La2Ru3Ni (R-3m)

The starting structure is a guess, made by putting other elements into another crystal's structure, and relaxing or resizing it with learned potentials.

Method
r2SCAN: meta-GGA DFT (VASP), gave the structure
PBEsol: plane-wave DFT (VASP), relaxed for itself
SevenNet-l3i5: machine-learned potential, relaxed for itself
LAK: meta-GGA DFT (VASP), at the r2SCAN geometry

Computing times, on virtual CPUs of a shared Intel Xeon server
Method | k-points | One run
r2SCAN (VASP) | 9×9×9 | not given
PBEsol (VASP) | 9×9×9 | not given
LAK (VASP) | 9×9×9 | not given
SevenNet-l3i5 | n/a | under 1 s on 1 CPU
PBEsol+DMFT (w2dynamics) | 10×10×10 | 12 min on 8 CPUs
One run is the wall time to compute the 6-atom cell from scratch, at fixed geometry with those k-points, plus any analysis of its bands, orbitals and charges, which differs between methods. DMFT's k-points and times are for primitive cells, which can have fewer atoms, and one run covers its bands and all the iterations of its loop.

The properties listed below are for a state with no moment on Ni. The density of states is a broadened average over interpolated bands, and can be 20% or more from the value at the Fermi level itself. A review of the runs doubts the density of states, as the average over energy may be far from the value at the Fermi level itself, and can even change the other way.

Structure
{"space_group": "R-3m (No. 166, hexagonal axes)", "abc_angstrom": [5.299, 5.299, 13.476], "angles": [90, 90, 120], "sites": [["Ni", "3a", 0, 0, 0], ["Ru", "9d", 0, 0.5, 0.5], ["La", "6c", 0, 0, 0.3783]]}

Properties
Formation energy (eV/atom): r2SCAN gives −0.219, PBEsol gives −0.182, SevenNet-l3i5 gives −0.220
Volume per atom (Å³): r2SCAN gives 18.21, PBEsol gives 17.64, SevenNet-l3i5 gives 18.62
Bulk modulus (GPa): SevenNet-l3i5 gives 126
Density of states within 0.4 eV of E_F (states/eV per atom): r2SCAN gives 0.84, PBEsol gives 0.94, LAK gives 0.77

It has no band gap in r2SCAN, and the states at the Fermi level are mainly Ru d. r2SCAN in the program GPAW has no result, as it didn't converge within the allowed steps. Dynamical mean-field theory (PBEsol+DMFT in w2dynamics; U = 8.5 eV and J = 0.93 eV on Ni d; U = 4.7 eV and J = 0.62 eV on Ru d; no 4f states) describes the paramagnet at 600 K. Such results depend on U and J. The paramagnet is a Fermi liquid. It has a mass enhancement of 1.3 and no large unscreened d moment.

Stability
At 0 K, SevenNet-l3i5 finds a vibration that is very soft or unstable.